Relaxed structures from a DFT study of the bcc W(110) / 15.1 O atoms per nm² / fcc Cu(111) junction

They can include metastable forms and reference structures, such as a clean host or a free molecule. Learned potentials proposed many of the starting structures, and made any amorphous part.

The stack (Cu90O15W69), relaxed in r2SCAN under constraints:
174
Lattice="8.8611 0 0 -2.2153 11.2348 0 0 0 34" pbc="T T F"
W 2.215 0 6.5
W 6.646 0 6.5
W 0 1.605 6.5
W 4.431 1.605 6.5
W 2.215 3.21 6.5
W 6.646 3.21 6.5
W 0 4.815 6.5
W 4.431 4.815 6.5
W 2.215 6.42 6.5
W 6.646 6.42 6.5
W 0 8.025 6.5
W 4.431 8.025 6.5
W 2.215 9.63 6.5
W 6.646 9.63 6.5
W 0 0 8.741
W 4.431 0 8.741
W 2.215 1.605 8.741
W 6.646 1.605 8.741
W 0 3.21 8.741
W 4.431 3.21 8.741
W 2.215 4.815 8.741
W 6.646 4.815 8.741
W 0 6.42 8.741
W 4.431 6.42 8.741
W 2.215 8.025 8.741
W 6.646 8.025 8.741
W 0 9.63 8.741
W 4.431 9.63 8.741
W 2.211 0.001 10.971
W 6.637 0.005 10.976
W -0.005 1.616 10.998
W 4.425 1.605 10.978
W 2.209 3.209 10.988
W 6.65 3.209 10.987
W 0 4.812 11.008
W 4.44 4.811 10.972
W 2.212 6.414 10.979
W 6.639 6.413 10.972
W -0.008 8.01 10.988
W 4.424 8.021 10.969
W 2.208 9.626 10.972
W 6.638 9.625 10.971
W 4.392 0.009 13.225
W 2.175 1.616 13.244
W 6.62 1.615 13.233
W 4.395 3.21 13.244
W 2.263 4.814 13.213
W 6.62 4.811 13.24
W 4.399 6.412 13.23
W 2.17 8.013 13.218
W 6.613 8.017 13.211
W -0.037 9.647 13.205
W 4.388 9.613 13.205
W 6.606 11.232 13.202
W -0.035 3.23 13.322
W -0.061 6.441 13.256
O 0.975 4.722 14.829
W 4.314 7.968 15.426
W -0.158 8.071 15.445
W 2.08 9.599 15.424
W 6.496 9.628 15.416
W -0.13 11.215 15.441
W 4.279 11.191 15.423
W -0.157 1.511 15.481
W 4.329 1.641 15.465
W 2.002 3.065 15.544
W 6.577 3.242 15.478
W 4.254 4.808 15.469
W 6.586 6.311 15.484
W 1.984 6.496 15.503
O 7.208 4.836 16.613
O 2.781 1.524 16.742
O 7.125 1.486 16.73
O 4.96 3.237 16.747
O 2.638 4.829 16.691
O 4.954 6.417 16.723
O 2.762 8.033 16.7
O 7.127 8.076 16.697
O 4.925 9.605 16.684
O 0.53 9.664 16.717
O -1.693 11.122 16.736
O 2.721 11.188 16.689
O 0.526 6.779 16.806
O 0.542 2.778 16.859
Cu 2.735 8.331 18.747
Cu 7.142 8.331 18.73
Cu 0.514 9.645 18.742
Cu 4.931 9.626 18.726
Cu -1.707 10.917 18.749
Cu 2.726 10.931 18.736
Cu 2.74 0.974 18.779
Cu 7.148 0.968 18.759
Cu 0.517 2.216 18.79
Cu 4.941 2.213 18.848
Cu 2.724 5.817 18.834
Cu 7.16 5.808 18.774
Cu 4.942 7.045 18.757
Cu 0.515 7.081 18.753
Cu 2.726 3.42 18.945
Cu 7.151 3.414 18.916
Cu 0.498 4.635 18.888
Cu 4.939 4.614 18.925
Cu 1.275 0.894 20.801
Cu 5.713 0.887 20.813
Cu -0.934 7.147 20.792
Cu 3.498 7.149 20.812
Cu 1.267 8.392 20.778
Cu 5.698 8.391 20.77
Cu -0.953 9.634 20.767
Cu 3.476 9.637 20.765
Cu 1.267 10.881 20.783
Cu 5.697 10.878 20.772
Cu 3.503 2.13 20.882
Cu 7.944 2.126 20.855
Cu 1.272 3.387 20.904
Cu 5.721 3.384 20.92
Cu 3.502 4.656 20.922
Cu 7.931 4.656 20.895
Cu 1.284 5.911 20.859
Cu 5.73 5.909 20.858
Cu 2.723 0.889 22.902
Cu 7.157 0.891 22.898
Cu 0.518 2.137 22.92
Cu 4.95 2.138 22.925
Cu 2.737 3.395 22.934
Cu 7.177 3.394 22.93
Cu 0.525 4.656 22.928
Cu 4.959 4.656 22.933
Cu 2.731 5.912 22.922
Cu 7.167 5.909 22.915
Cu 0.509 7.158 22.896
Cu 4.943 7.156 22.896
Cu 2.723 8.4 22.883
Cu 7.152 8.397 22.879
Cu 0.505 9.641 22.879
Cu 4.937 9.64 22.874
Cu -1.709 10.881 22.88
Cu 2.722 10.882 22.882
Cu 4.183 0.907 24.963
Cu 8.613 0.907 24.963
Cu 1.968 2.155 24.963
Cu 6.398 2.155 24.963
Cu -0.248 3.403 24.963
Cu 4.183 3.403 24.963
Cu 1.968 4.652 24.963
Cu 6.398 4.652 24.963
Cu -0.248 5.9 24.963
Cu 4.183 5.9 24.963
Cu 1.968 7.148 24.963
Cu 6.398 7.148 24.963
Cu -0.248 8.396 24.963
Cu 4.183 8.396 24.963
Cu 1.968 9.645 24.963
Cu 6.398 9.645 24.963
Cu -0.248 10.893 24.963
Cu 4.183 10.893 24.963
Cu 1.201 0.907 27.028
Cu 5.631 0.907 27.028
Cu 3.416 2.155 27.028
Cu 7.847 2.155 27.028
Cu 1.201 3.403 27.028
Cu 5.631 3.403 27.028
Cu 3.416 4.652 27.028
Cu 7.847 4.652 27.028
Cu 1.201 5.9 27.028
Cu 5.631 5.9 27.028
Cu -1.014 7.148 27.028
Cu 3.416 7.148 27.028
Cu 1.201 8.396 27.028
Cu 5.631 8.396 27.028
Cu -1.014 9.645 27.028
Cu 3.416 9.645 27.028
Cu 1.201 10.893 27.028
Cu 5.631 10.893 27.028

The stack (Cu88O15W69), relaxed in r2SCAN under constraints:
172
Lattice="8.8611 0 0 -2.2153 11.2348 0 0 0 34" pbc="T T F"
W 2.215 0 6.5
W 6.646 0 6.5
W 0 1.605 6.5
W 4.431 1.605 6.5
W 2.215 3.21 6.5
W 6.646 3.21 6.5
W 0 4.815 6.5
W 4.431 4.815 6.5
W 2.215 6.42 6.5
W 6.646 6.42 6.5
W 0 8.025 6.5
W 4.431 8.025 6.5
W 2.215 9.63 6.5
W 6.646 9.63 6.5
W 0 0 8.741
W 4.431 0 8.741
W 2.215 1.605 8.741
W 6.646 1.605 8.741
W 0 3.21 8.741
W 4.431 3.21 8.741
W 2.215 4.815 8.741
W 6.646 4.815 8.741
W 0 6.42 8.741
W 4.431 6.42 8.741
W 2.215 8.025 8.741
W 6.646 8.025 8.741
W 0 9.63 8.741
W 4.431 9.63 8.741
W 0.001 1.596 11.005
W 4.438 1.594 10.97
W 2.212 3.2 10.972
W 6.636 3.199 10.962
W -0.008 4.801 10.981
W 4.425 4.81 10.963
W 2.208 6.418 10.971
W 6.638 6.418 10.97
W -0.002 8.026 10.977
W 4.422 8.031 10.981
W 2.212 9.628 10.987
W 6.642 9.638 11.007
W -0.008 11.228 10.994
W 4.439 11.227 10.994
W 2.256 1.593 13.211
W 6.62 1.593 13.23
W -0.065 3.238 13.217
W 4.397 3.196 13.207
W 2.173 4.802 13.201
W 6.609 4.808 13.194
W -0.035 6.441 13.203
W 4.389 6.407 13.204
W 2.181 8.035 13.241
W 6.609 8.027 13.217
W -0.036 9.634 13.267
W 4.409 9.638 13.253
W 2.179 11.225 13.256
W 8.837 0.025 13.358
O 0.987 1.435 14.844
W 6.578 3.103 15.44
W 4.314 4.733 15.398
W -0.154 4.835 15.41
W 2.083 6.371 15.417
W 6.497 6.401 15.407
W 4.281 7.97 15.44
W 6.567 0.018 15.486
W 4.254 1.592 15.454
W 1.98 3.249 15.463
W -0.126 7.994 15.463
W 6.485 9.532 15.525
W 2.121 9.659 15.519
W -0.199 11.052 15.586
O 7.215 1.641 16.607
O 2.637 1.617 16.7
O 4.949 3.184 16.689
O 0.517 3.519 16.747
O 2.756 4.771 16.666
O 7.131 4.822 16.661
O 4.925 6.34 16.672
O 0.531 6.403 16.704
O 2.727 7.94 16.719
O 4.953 0.108 16.784
O 7.17 7.865 16.753
O 0.586 9.517 16.814
O 4.903 9.507 16.784
O -1.648 10.803 16.945
Cu 0.428 1.048 18.646
Cu 7.097 2.215 18.592
Cu 4.885 0.812 18.691
Cu 2.681 2.141 18.662
Cu 4.894 3.454 18.683
Cu 0.474 3.551 18.676
Cu 2.71 4.804 18.682
Cu 7.117 4.822 18.674
Cu 4.91 6.105 18.689
Cu 0.507 6.18 18.696
Cu 7.16 7.415 18.72
Cu 2.707 7.465 18.705
Cu 4.926 8.631 18.735
Cu 0.563 8.838 18.744
Cu -1.692 9.892 18.783
Cu 4.907 11.021 18.818
Cu 1.895 1.036 20.696
Cu 6.304 1.068 20.721
Cu -0.304 2.314 20.669
Cu 4.12 2.256 20.681
Cu 1.943 3.531 20.675
Cu 6.374 3.556 20.674
Cu -0.266 4.83 20.686
Cu 4.168 4.788 20.69
Cu 1.954 6.054 20.692
Cu 6.377 6.071 20.7
Cu -0.271 7.344 20.71
Cu 4.14 7.311 20.718
Cu 6.335 8.581 20.747
Cu 4.065 9.799 20.745
Cu 1.863 11.01 20.724
Cu 1.91 8.55 20.76
Cu -0.311 9.809 20.795
Cu 6.333 11.068 20.782
Cu 0.459 1.073 22.794
Cu 4.885 1.06 22.791
Cu 2.678 2.312 22.779
Cu 7.111 2.309 22.771
Cu 4.899 3.546 22.766
Cu 0.465 3.559 22.767
Cu 2.683 4.797 22.771
Cu 7.113 4.801 22.777
Cu 4.899 6.044 22.78
Cu 0.468 6.054 22.779
Cu 2.683 7.288 22.796
Cu 7.11 7.299 22.787
Cu 0.46 8.545 22.819
Cu 4.885 8.545 22.8
Cu -1.768 9.8 22.821
Cu 2.665 9.796 22.804
Cu 0.452 11.057 22.801
Cu 4.877 11.05 22.802
Cu 3.437 1.053 24.846
Cu 7.867 1.053 24.846
Cu 1.222 2.301 24.846
Cu 5.652 2.301 24.846
Cu 3.437 3.549 24.846
Cu 7.867 3.549 24.846
Cu 1.222 4.798 24.846
Cu 5.652 4.798 24.846
Cu -0.994 6.046 24.846
Cu 3.437 6.046 24.846
Cu 1.222 7.294 24.846
Cu 5.652 7.294 24.846
Cu -0.994 8.543 24.846
Cu 3.437 8.543 24.846
Cu 1.222 9.791 24.846
Cu 5.652 9.791 24.846
Cu -0.994 11.039 24.846
Cu 3.437 11.039 24.846
Cu 1.988 1.053 26.911
Cu 6.419 1.053 26.911
Cu -0.227 2.301 26.911
Cu 4.204 2.301 26.911
Cu 1.988 3.549 26.911
Cu 6.419 3.549 26.911
Cu -0.227 4.798 26.911
Cu 4.204 4.798 26.911
Cu 1.988 6.046 26.911
Cu 6.419 6.046 26.911
Cu -0.227 7.294 26.911
Cu 4.204 7.294 26.911
Cu 1.988 8.543 26.911
Cu 6.419 8.543 26.911
Cu -0.227 9.791 26.911
Cu 4.204 9.791 26.911
Cu 1.988 11.039 26.911
Cu 6.419 11.039 26.911

The stack (Cu89O15W69), relaxed in r2SCAN under constraints:
173
Lattice="8.8611 0 0 -2.2153 11.2348 0 0 0 34" pbc="T T F"
W 2.215 0 6.5
W 6.646 0 6.5
W 0 1.605 6.5
W 4.431 1.605 6.5
W 2.215 3.21 6.5
W 6.646 3.21 6.5
W 0 4.815 6.5
W 4.431 4.815 6.5
W 2.215 6.42 6.5
W 6.646 6.42 6.5
W 0 8.025 6.5
W 4.431 8.025 6.5
W 2.215 9.63 6.5
W 6.646 9.63 6.5
W 0 0 8.741
W 4.431 0 8.741
W 2.215 1.605 8.741
W 6.646 1.605 8.741
W 0 3.21 8.741
W 4.431 3.21 8.741
W 2.215 4.815 8.741
W 6.646 4.815 8.741
W 0 6.42 8.741
W 4.431 6.42 8.741
W 2.215 8.025 8.741
W 6.646 8.025 8.741
W 0 9.63 8.741
W 4.431 9.63 8.741
W 2.21 -0.001 10.965
W 6.636 0.001 10.972
W -0.007 1.617 10.983
W 4.423 1.608 10.965
W 2.214 3.216 10.974
W 6.635 3.22 10.964
W -0.002 4.82 11.006
W 4.439 4.823 10.972
W 2.206 6.422 10.994
W 6.654 6.424 10.994
W -0.003 8.012 11.005
W 4.427 8.024 10.983
W 2.211 9.625 10.978
W 6.64 9.624 10.976
W 4.39 0.009 13.211
W 2.174 1.622 13.206
W 6.606 1.609 13.197
W -0.066 3.182 13.223
W 4.396 3.222 13.218
W 2.256 4.826 13.215
W 6.621 4.82 13.237
W 6.626 8.008 13.245
W -0.035 9.636 13.219
W 4.393 9.612 13.226
W 6.61 11.221 13.19
W 4.394 6.423 13.254
W 2.179 8.021 13.26
W -0.026 6.392 13.351
O 0.99 4.96 14.852
W 2.087 0.035 15.418
W 6.498 0.013 15.405
W -0.155 1.578 15.415
W 4.316 1.67 15.405
W 6.504 9.681 15.429
W 1.983 3.159 15.477
W 6.585 3.315 15.456
W 4.254 4.82 15.465
W 6.566 6.397 15.485
W 4.332 7.993 15.496
W -0.15 8.114 15.511
W 2.084 9.656 15.45
W 2.017 6.59 15.586
O 7.212 4.769 16.62
O 0.52 -0.001 16.703
O 4.94 0.058 16.677
O 2.756 1.63 16.672
O 7.135 1.576 16.672
O 4.956 3.215 16.699
O 2.642 4.787 16.719
O 7.123 8.143 16.749
O 4.939 9.703 16.698
O 0.533 9.779 16.741
O 0.522 2.879 16.766
O 4.956 6.332 16.782
O 2.797 8.137 16.795
O 0.566 6.851 16.933
Cu 7.133 4.09 18.625
Cu 0.5 0.202 18.715
Cu 4.928 0.21 18.7
Cu 2.721 1.534 18.704
Cu 7.129 1.511 18.693
Cu 0.493 2.79 18.702
Cu 4.912 2.832 18.704
Cu 2.695 4.183 18.692
Cu 0.455 5.276 18.723
Cu 0.517 10.162 18.732
Cu 4.921 10.164 18.727
Cu 4.927 5.332 18.765
Cu 0.52 7.67 18.792
Cu 2.738 8.813 18.755
Cu -1.713 8.912 18.763
Cu 7.142 6.499 18.896
Cu 4.955 7.715 18.874
Cu 1.965 0.257 20.726
Cu 6.391 0.255 20.728
Cu -0.256 1.499 20.723
Cu 4.177 1.499 20.719
Cu 1.95 2.773 20.714
Cu 6.383 2.752 20.711
Cu -0.289 3.998 20.723
Cu 4.13 4.007 20.742
Cu 1.96 10.223 20.735
Cu 6.338 5.222 20.8
Cu 1.92 5.26 20.756
Cu -0.262 6.486 20.837
Cu 4.101 6.487 20.798
Cu 1.933 7.733 20.807
Cu -0.265 8.98 20.774
Cu 4.139 8.993 20.801
Cu 6.383 10.236 20.756
Cu 6.359 7.745 20.858
Cu 0.493 0.254 22.823
Cu 4.92 0.252 22.817
Cu 2.706 1.504 22.814
Cu 7.135 1.497 22.818
Cu 0.489 2.742 22.814
Cu 4.921 2.744 22.813
Cu 2.7 3.989 22.829
Cu 7.134 3.983 22.827
Cu 0.482 5.226 22.847
Cu 4.906 5.235 22.847
Cu 2.686 6.485 22.846
Cu 0.49 10.246 22.826
Cu 4.92 10.244 22.833
Cu 7.124 6.481 22.862
Cu 0.479 7.743 22.863
Cu 4.901 7.74 22.862
Cu -1.727 8.997 22.851
Cu 2.695 8.996 22.852
Cu 3.461 0.245 24.894
Cu 7.891 0.245 24.894
Cu 1.245 1.493 24.894
Cu 5.676 1.493 24.894
Cu 3.461 2.742 24.894
Cu 7.891 2.742 24.894
Cu 1.245 3.99 24.894
Cu 5.676 3.99 24.894
Cu -0.97 5.238 24.894
Cu 3.461 5.238 24.894
Cu 1.245 6.487 24.894
Cu 5.676 6.487 24.894
Cu -0.97 7.735 24.894
Cu 3.461 7.735 24.894
Cu 1.245 8.983 24.894
Cu 5.676 8.983 24.894
Cu -0.97 10.232 24.894
Cu 3.461 10.232 24.894
Cu 2.012 0.245 26.959
Cu 6.443 0.245 26.959
Cu -0.203 1.493 26.959
Cu 4.227 1.493 26.959
Cu 2.012 2.742 26.959
Cu 6.443 2.742 26.959
Cu -0.203 3.99 26.959
Cu 4.227 3.99 26.959
Cu 2.012 5.238 26.959
Cu 6.443 5.238 26.959
Cu -0.203 6.487 26.959
Cu 4.227 6.487 26.959
Cu 2.012 7.735 26.959
Cu 6.443 7.735 26.959
Cu -0.203 8.983 26.959
Cu 4.227 8.983 26.959
Cu 2.012 10.232 26.959
Cu 6.443 10.232 26.959

The stack (Cu86O15W70), relaxed in r2SCAN under constraints:
171
Lattice="8.8611 0 0 -2.2153 11.2348 0 0 0 34" pbc="T T F"
W 2.215 0 6.5
W 6.646 0 6.5
W 0 1.605 6.5
W 4.431 1.605 6.5
W 2.215 3.21 6.5
W 6.646 3.21 6.5
W 0 4.815 6.5
W 4.431 4.815 6.5
W 2.215 6.42 6.5
W 6.646 6.42 6.5
W 0 8.025 6.5
W 4.431 8.025 6.5
W 2.215 9.63 6.5
W 6.646 9.63 6.5
W 0 0 8.741
W 4.431 0 8.741
W 2.215 1.605 8.741
W 6.646 1.605 8.741
W 0 3.21 8.741
W 4.431 3.21 8.741
W 2.215 4.815 8.741
W 6.646 4.815 8.741
W 0 6.42 8.741
W 4.431 6.42 8.741
W 2.215 8.025 8.741
W 6.646 8.025 8.741
W 0 9.63 8.741
W 4.431 9.63 8.741
W 2.212 0.003 10.976
W 6.643 0.003 10.976
W -0.003 1.608 10.982
W 4.428 1.608 10.982
W 2.213 3.21 10.986
W 6.643 3.209 10.986
W -0.003 4.81 10.985
W 4.429 4.811 10.984
W 2.212 6.414 10.978
W 6.644 6.414 10.978
W -0.003 8.021 10.974
W 4.427 8.021 10.973
W 2.212 9.63 10.972
W 6.643 9.63 10.972
W 4.399 0.006 13.222
W 8.827 0.004 13.223
W 2.183 1.611 13.241
W 6.614 1.612 13.245
W 2.184 4.808 13.246
W -0.032 6.407 13.235
W 4.398 6.412 13.228
W 2.182 8.019 13.215
W 6.614 8.018 13.213
W -0.032 9.629 13.212
W 4.397 9.629 13.212
W -0.032 3.209 13.254
W 4.402 3.211 13.253
W 6.615 4.805 13.252
W -0.137 8.018 15.43
W 4.291 8.018 15.427
W 2.077 9.628 15.425
W 6.507 9.623 15.42
W -0.139 11.229 15.437
W 4.289 11.231 15.445
W -0.147 1.603 15.477
W 4.293 1.603 15.474
W 2.069 3.205 15.5
W 6.5 3.209 15.526
W -0.141 4.799 15.502
W 4.285 4.812 15.489
W 2.073 6.412 15.456
W 6.507 6.414 15.453
O 2.723 1.552 16.744
O 0.508 6.449 16.74
O 4.938 6.455 16.731
O 2.723 8.042 16.699
O 7.155 8.043 16.696
O 0.509 9.617 16.696
O 4.941 9.611 16.692
O -1.707 11.188 16.707
O 2.72 11.203 16.723
O 7.142 1.543 16.763
O 0.515 3.152 16.791
O 4.902 3.209 16.791
O 2.718 4.861 16.779
O 7.143 4.87 16.767
Cu 7.147 1.007 18.72
Cu 2.699 1.168 18.721
Cu 0.465 2.461 18.722
Cu 4.338 3.27 18.705
Cu 2.761 5.425 18.723
Cu 7.141 5.379 18.732
Cu 0.538 6.833 18.715
Cu 4.979 6.82 18.713
Cu 7.176 8.136 18.702
Cu 2.749 8.159 18.697
Cu 0.521 9.572 18.694
Cu 4.967 9.578 18.696
Cu 2.726 10.917 18.711
Cu -1.681 10.964 18.708
O 7.491 3.362 19.293
Cu 5.883 3.29 20.605
Cu 1.368 0.85 20.712
Cu 5.784 0.78 20.745
Cu 3.678 2.06 20.729
Cu 1.552 3.316 20.704
Cu -0.677 4.538 20.748
Cu 3.703 4.525 20.727
Cu 1.431 5.785 20.743
Cu -0.866 6.993 20.698
Cu 3.566 7.002 20.693
Cu 1.306 8.28 20.679
Cu 5.746 8.272 20.683
Cu -0.916 9.537 20.677
Cu 3.514 9.527 20.674
Cu 1.307 10.813 20.683
Cu 5.751 10.794 20.693
Cu 8.073 2.019 20.783
Cu 5.83 5.791 20.757
Cu -0.07 0.776 22.788
Cu 4.353 0.781 22.79
Cu 2.171 2.037 22.792
Cu 6.585 2.037 22.78
Cu -0.021 3.285 22.791
Cu 4.414 3.291 22.767
Cu 2.177 4.546 22.789
Cu 6.606 4.533 22.77
Cu -0.058 5.794 22.778
Cu 4.372 5.801 22.792
Cu 6.573 7.047 22.79
Cu 2.146 7.057 22.79
Cu -0.088 8.289 22.767
Cu 4.343 8.291 22.763
Cu 2.121 9.532 22.762
Cu 6.556 9.523 22.762
Cu -0.089 10.775 22.77
Cu 4.346 10.768 22.787
Cu 2.915 0.787 24.837
Cu 7.345 0.787 24.837
Cu 0.699 2.035 24.837
Cu 5.13 2.035 24.837
Cu 2.915 3.283 24.837
Cu 7.345 3.283 24.837
Cu 0.699 4.531 24.837
Cu 5.13 4.531 24.837
Cu 2.915 5.78 24.837
Cu 7.345 5.78 24.837
Cu 0.699 7.028 24.837
Cu 5.13 7.028 24.837
Cu -1.516 8.276 24.837
Cu 2.915 8.276 24.837
Cu 0.699 9.525 24.837
Cu 5.13 9.525 24.837
Cu -1.516 10.773 24.837
Cu 2.915 10.773 24.837
Cu 1.466 0.787 26.902
Cu 5.897 0.787 26.902
Cu 3.681 2.035 26.902
Cu 8.112 2.035 26.902
Cu 1.466 3.283 26.902
Cu 5.897 3.283 26.902
Cu -0.749 4.531 26.902
Cu 3.681 4.531 26.902
Cu 1.466 5.78 26.902
Cu 5.897 5.78 26.902
Cu -0.749 7.028 26.902
Cu 3.681 7.028 26.902
Cu 1.466 8.276 26.902
Cu 5.897 8.276 26.902
Cu -0.749 9.525 26.902
Cu 3.681 9.525 26.902
Cu 1.466 10.773 26.902
Cu 5.897 10.773 26.902

The stack (Cu85O15W70), relaxed in r2SCAN under constraints:
170
Lattice="8.8611 0 0 -2.2153 11.2348 0 0 0 34" pbc="T T F"
W 2.215 0 6.5
W 6.646 0 6.5
W 0 1.605 6.5
W 4.431 1.605 6.5
W 2.215 3.21 6.5
W 6.646 3.21 6.5
W 0 4.815 6.5
W 4.431 4.815 6.5
W 2.215 6.42 6.5
W 6.646 6.42 6.5
W 0 8.025 6.5
W 4.431 8.025 6.5
W 2.215 9.63 6.5
W 6.646 9.63 6.5
W 0 0 8.741
W 4.431 0 8.741
W 2.215 1.605 8.741
W 6.646 1.605 8.741
W 0 3.21 8.741
W 4.431 3.21 8.741
W 2.215 4.815 8.741
W 6.646 4.815 8.741
W 0 6.42 8.741
W 4.431 6.42 8.741
W 2.215 8.025 8.741
W 6.646 8.025 8.741
W 0 9.63 8.741
W 4.431 9.63 8.741
W 2.212 0.001 10.973
W 6.643 0.001 10.973
W -0.003 1.608 10.977
W 4.428 1.609 10.977
W 2.211 3.211 10.982
W 6.644 3.212 10.982
W -0.002 4.814 10.986
W 4.428 4.814 10.985
W 2.212 6.416 10.982
W 6.644 6.415 10.982
W -0.003 8.02 10.977
W 4.428 8.019 10.977
W 2.212 9.627 10.974
W 6.643 9.627 10.973
W 4.398 0.001 13.214
W 8.828 0.001 13.214
W 2.182 1.612 13.229
W 6.613 1.61 13.227
W -0.032 3.216 13.25
W 4.399 3.213 13.242
W -0.032 6.409 13.249
W 4.399 6.413 13.242
W 2.182 8.015 13.228
W 6.614 8.015 13.227
W -0.033 9.625 13.214
W 4.398 9.625 13.214
W 2.182 4.813 13.252
W 6.617 4.813 13.252
W 2.078 -0.001 15.425
W 6.508 -0.001 15.425
W 4.29 1.604 15.45
W -0.139 8.016 15.45
W 2.078 9.619 15.426
W 6.508 9.622 15.425
W -0.139 1.604 15.45
W 2.077 3.216 15.492
W 6.504 3.209 15.488
W -0.152 4.81 15.523
W 4.286 4.81 15.489
W 2.077 6.404 15.491
W 6.504 6.412 15.488
W 4.29 8.016 15.45
O 2.725 1.566 16.73
O 7.154 1.566 16.729
O 2.709 4.809 16.705
O 2.725 8.05 16.731
O 7.153 8.054 16.728
O 0.509 9.639 16.692
O 4.94 9.641 16.694
O -1.705 11.212 16.693
O 2.724 11.213 16.694
O 0.5 3.156 16.765
O 4.933 3.152 16.772
O 7.118 4.81 16.799
O 0.499 6.462 16.763
O 4.934 6.467 16.772
Cu 2.76 1.221 18.708
Cu 7.202 1.232 18.706
Cu 4.987 2.624 18.714
Cu 0.509 2.706 18.719
Cu 6.523 4.816 18.705
Cu 0.496 6.903 18.72
Cu 4.987 6.999 18.714
Cu 2.756 8.388 18.707
Cu 7.201 8.393 18.706
Cu 0.536 9.689 18.693
Cu 4.972 9.728 18.692
Cu 2.753 11.122 18.691
Cu -1.672 11.164 18.693
O 0.714 4.817 19.386
Cu -0.809 4.815 20.635
Cu 3.737 4.812 20.636
Cu 1.337 1.114 20.678
Cu 5.764 1.1 20.677
Cu 3.62 2.328 20.724
Cu 8.022 2.31 20.741
Cu 1.51 3.57 20.722
Cu 5.876 3.581 20.722
Cu 5.877 6.049 20.723
Cu 1.513 6.056 20.723
Cu -0.837 7.321 20.741
Cu 3.624 7.297 20.725
Cu 1.336 8.511 20.679
Cu 5.77 8.529 20.68
Cu -0.905 9.811 20.67
Cu 3.523 9.801 20.672
Cu 1.307 11.053 20.67
Cu 5.74 11.059 20.672
Cu -0.079 1.057 22.777
Cu 4.353 1.054 22.774
Cu 2.148 2.309 22.762
Cu 6.576 2.308 22.777
Cu -0.05 3.565 22.763
Cu 4.377 3.564 22.769
Cu 2.192 4.814 22.765
Cu 6.625 4.814 22.757
Cu -0.049 6.065 22.762
Cu 4.377 6.064 22.768
Cu 2.148 7.319 22.762
Cu 6.578 7.321 22.778
Cu -0.079 8.572 22.775
Cu 4.355 8.574 22.775
Cu 2.122 9.811 22.752
Cu 6.555 9.813 22.752
Cu -0.091 11.051 22.75
Cu 4.337 11.053 22.751
Cu 2.912 1.062 24.821
Cu 7.342 1.062 24.821
Cu 0.697 2.311 24.821
Cu 5.127 2.311 24.821
Cu 2.912 3.559 24.821
Cu 7.342 3.559 24.821
Cu 0.697 4.807 24.821
Cu 5.127 4.807 24.821
Cu 2.912 6.055 24.821
Cu 7.342 6.055 24.821
Cu 0.697 7.304 24.821
Cu 5.127 7.304 24.821
Cu -1.519 8.552 24.821
Cu 2.912 8.552 24.821
Cu 0.697 9.8 24.821
Cu 5.127 9.8 24.821
Cu -1.519 11.049 24.821
Cu 2.912 11.049 24.821
Cu 1.463 1.062 26.887
Cu 5.894 1.062 26.887
Cu 3.679 2.311 26.887
Cu 8.109 2.311 26.887
Cu 1.463 3.559 26.887
Cu 5.894 3.559 26.887
Cu -0.752 4.807 26.887
Cu 3.679 4.807 26.887
Cu 1.463 6.055 26.887
Cu 5.894 6.055 26.887
Cu -0.752 7.304 26.887
Cu 3.679 7.304 26.887
Cu 1.463 8.552 26.887
Cu 5.894 8.552 26.887
Cu -0.752 9.8 26.887
Cu 3.679 9.8 26.887
Cu 1.463 11.049 26.887
Cu 5.894 11.049 26.887
